Relaxed structures from a DFT study of RuH2 adsorbed on Al-terminated RuAl(100)

They can include metastable forms and reference structures, such as a clean host or a free molecule. Learned potentials proposed many of the starting structures, and made any amorphous part.

A slab (Al48H2Ru37), relaxed in rev-vdW-DF2 with the first 48 atoms held:
87
Lattice="10.7907 0 0 -4.1503 9.9606 0 0 0 25" pbc="T T F"
Al 0 0 6
Al 4.15 0.83 6
Al 8.3 1.66 6
Al 1.66 2.49 6
Al 5.81 3.32 6
Al -0.83 4.15 6
Al 3.32 4.98 6
Al 7.471 5.81 6
Al 0.83 6.64 6
Al 4.98 7.471 6
Al -1.66 8.3 6
Al 2.49 9.131 6
Ru 2.075 0.415 7.496
Ru 6.225 1.245 7.496
Ru -0.415 2.075 7.496
Ru 3.735 2.905 7.496
Ru 7.886 3.735 7.496
Ru 1.245 4.565 7.496
Ru 5.395 5.395 7.496
Ru -1.245 6.225 7.496
Ru 2.905 7.056 7.496
Ru 7.055 7.886 7.496
Ru 0.415 8.716 7.496
Ru 4.565 9.546 7.496
Al 0 0 8.993
Al 4.15 0.83 8.993
Al 8.3 1.66 8.993
Al 1.66 2.49 8.993
Al 5.81 3.32 8.993
Al -0.83 4.15 8.993
Al 3.32 4.98 8.993
Al 7.471 5.81 8.993
Al 0.83 6.64 8.993
Al 4.98 7.471 8.993
Al -1.66 8.3 8.993
Al 2.49 9.131 8.993
Ru 2.075 0.415 10.489
Ru 6.225 1.245 10.489
Ru -0.415 2.075 10.489
Ru 3.735 2.905 10.489
Ru 7.886 3.735 10.489
Ru 1.245 4.565 10.489
Ru 5.395 5.395 10.489
Ru -1.245 6.225 10.489
Ru 2.905 7.056 10.489
Ru 7.055 7.886 10.489
Ru 0.415 8.716 10.489
Ru 4.565 9.546 10.489
Al 4.167 0.838 11.982
Al 8.285 1.662 11.976
Al 1.676 2.489 11.976
Al 5.794 3.312 11.982
Al -0.837 4.164 11.974
Al 3.325 4.975 11.971
Al 7.471 5.829 11.982
Al 0.823 6.643 11.971
Al 4.988 7.468 11.971
Al -1.661 8.282 11.982
Al 2.485 9.136 11.971
Al -4.144 9.947 11.974
Ru -0.415 2.075 13.402
Ru 2.073 0.416 13.508
Ru 7.888 3.734 13.508
Ru 1.238 4.552 13.498
Ru 5.39 5.396 13.531
Ru 2.905 7.056 13.524
Ru 0.421 8.715 13.531
Ru 4.573 9.559 13.498
Ru 6.253 1.252 13.564
Ru 3.707 2.898 13.564
Ru -1.24 6.192 13.566
Ru 7.05 7.919 13.566
Al 4.145 0.828 14.798
Al 5.815 3.322 14.798
Al 3.294 4.974 14.794
Al 7.468 5.813 14.794
Al 0.832 6.619 14.791
Al 4.978 7.492 14.791
Al -1.657 8.298 14.794
Al 2.516 9.137 14.794
Al -0.013 0.07 14.933
Al 8.4 1.682 14.922
Al 1.561 2.468 14.922
Al -0.817 4.081 14.933
Ru -0.415 2.075 16.419
H -0.112 0.384 16.665
H -0.718 3.766 16.665

A slab (Al48H2Ru37), relaxed in rev-vdW-DF2 with the first 48 atoms held:
87
Lattice="10.7907 0 0 -4.1503 9.9606 0 0 0 25" pbc="T T F"
Al 0 0 6
Al 4.15 0.83 6
Al 8.3 1.66 6
Al 1.66 2.49 6
Al 5.81 3.32 6
Al -0.83 4.15 6
Al 3.32 4.98 6
Al 7.471 5.81 6
Al 0.83 6.64 6
Al 4.98 7.471 6
Al -1.66 8.3 6
Al 2.49 9.131 6
Ru 2.075 0.415 7.496
Ru 6.225 1.245 7.496
Ru -0.415 2.075 7.496
Ru 3.735 2.905 7.496
Ru 7.886 3.735 7.496
Ru 1.245 4.565 7.496
Ru 5.395 5.395 7.496
Ru -1.245 6.225 7.496
Ru 2.905 7.056 7.496
Ru 7.055 7.886 7.496
Ru 0.415 8.716 7.496
Ru 4.565 9.546 7.496
Al 0 0 8.993
Al 4.15 0.83 8.993
Al 8.3 1.66 8.993
Al 1.66 2.49 8.993
Al 5.81 3.32 8.993
Al -0.83 4.15 8.993
Al 3.32 4.98 8.993
Al 7.471 5.81 8.993
Al 0.83 6.64 8.993
Al 4.98 7.471 8.993
Al -1.66 8.3 8.993
Al 2.49 9.131 8.993
Ru 2.075 0.415 10.489
Ru 6.225 1.245 10.489
Ru -0.415 2.075 10.489
Ru 3.735 2.905 10.489
Ru 7.886 3.735 10.489
Ru 1.245 4.565 10.489
Ru 5.395 5.395 10.489
Ru -1.245 6.225 10.489
Ru 2.905 7.056 10.489
Ru 7.055 7.886 10.489
Ru 0.415 8.716 10.489
Ru 4.565 9.546 10.489
Al 4.154 0.83 11.972
Al 8.305 1.655 11.975
Al 1.658 2.497 11.964
Al 5.809 3.318 11.971
Al -0.835 4.171 11.983
Al 3.328 4.965 11.966
Al 7.496 5.819 11.984
Al 0.826 6.621 11.975
Al 4.995 7.479 11.964
Al -1.674 8.293 11.974
Al 2.493 9.137 11.973
Al 6.616 9.959 11.977
Ru 0.412 8.69 13.403
Ru 2.069 0.431 13.49
Ru 6.219 1.229 13.51
Ru -0.42 2.076 13.537
Ru 3.738 2.873 13.544
Ru 7.89 3.744 13.536
Ru 1.253 4.565 13.528
Ru 5.406 5.392 13.53
Ru 2.922 7.061 13.473
Ru 7.055 7.896 13.535
Ru -1.196 6.293 13.641
Ru 4.511 9.532 13.583
Al 8.276 1.662 14.8
Al 1.666 2.494 14.795
Al 5.81 3.291 14.79
Al -0.821 4.151 14.793
Al 3.337 4.97 14.771
Al 7.475 5.826 14.794
Al 4.973 7.464 14.8
Al 6.614 9.959 14.784
Al 4.17 0.748 14.888
Al 0.978 6.561 14.947
Al -1.706 8.397 14.902
Al 2.38 9.106 14.957
Ru 0.398 8.414 16.256
H 1.18 7.101 16.936
H 1.673 9.293 16.866
